Relaxed surfaces of Fe12Sb2O21 (P2/c)

Miller indices refer to the conventional cell with roughly a = 27.7 Å, b = 5.1 Å, c = 5.5 Å, beta = 92.5°. A slab's termination, or an adsorbate's site, needn't be the most stable one. Unless it was free, the lattice is the bulk crystal's, which may come from another functional.

A (100) slab (24 Fe, 42 O and 4 Sb atoms), relaxed in r2SCAN+U:
70
Lattice="5.0498 0 0 0 5.4183 0 0 0 39.0323" pbc="T T F"
Sb 3.687 2.181 7.134
Sb 1.363 4.89 7.133
O 4.58 0.297 7.345
O 0.47 3.006 7.345
O 2.251 1.003 8.351
O 2.799 3.712 8.351
Fe 1.191 2.518 9.22
Fe 3.859 5.227 9.22
O 4.53 1.725 9.556
O 0.519 4.434 9.556
O 2.025 2.624 10.979
O 3.024 5.333 10.979
Fe 3.775 1.855 11.343
Fe 1.275 4.564 11.343
O 0.279 0.632 12.122
O 4.77 3.341 12.122
Fe 1.256 2.125 12.898
Fe 3.794 4.835 12.898
O 3.012 1.345 13.247
O 2.037 4.054 13.247
O 0.49 2.254 14.688
O 4.559 4.963 14.688
Fe 3.785 1.476 15.037
Fe 1.265 4.185 15.037
O 2.246 0.258 15.817
O 2.803 2.968 15.817
Fe 1.261 1.75 16.597
Fe 3.789 4.459 16.597
O 4.557 0.972 16.948
O 0.492 3.681 16.948
O 2.033 1.877 18.386
O 3.017 4.586 18.386
Fe 3.787 1.099 18.737
Fe 1.263 3.808 18.737
O 4.771 2.591 19.516
O 0.279 5.3 19.516
Fe 1.263 1.373 20.295
Fe 3.787 4.082 20.295
O 3.017 0.595 20.647
O 2.033 3.304 20.647
O 0.492 1.501 22.085
O 4.557 4.21 22.085
Fe 3.789 0.723 22.436
Fe 1.261 3.432 22.436
O 2.803 2.214 23.215
O 2.246 4.923 23.215
Fe 1.265 0.997 23.995
Fe 3.785 3.706 23.995
O 4.559 0.219 24.344
O 0.49 2.928 24.344
O 2.037 1.127 25.785
O 3.012 3.837 25.785
Fe 3.794 0.347 26.134
Fe 1.256 3.056 26.134
O 4.77 1.84 26.911
O 0.279 4.55 26.911
Fe 1.275 0.617 27.69
Fe 3.775 3.327 27.69
O 2.025 2.558 28.054
O 3.024 5.267 28.054
O 0.52 0.748 29.476
O 4.53 3.457 29.476
Fe 1.191 2.664 29.812
Fe 3.859 5.373 29.812
O 2.799 1.469 30.681
O 2.251 4.179 30.681
O 0.469 2.176 31.688
O 4.58 4.885 31.687
Sb 1.363 0.292 31.899
Sb 3.687 3.001 31.899
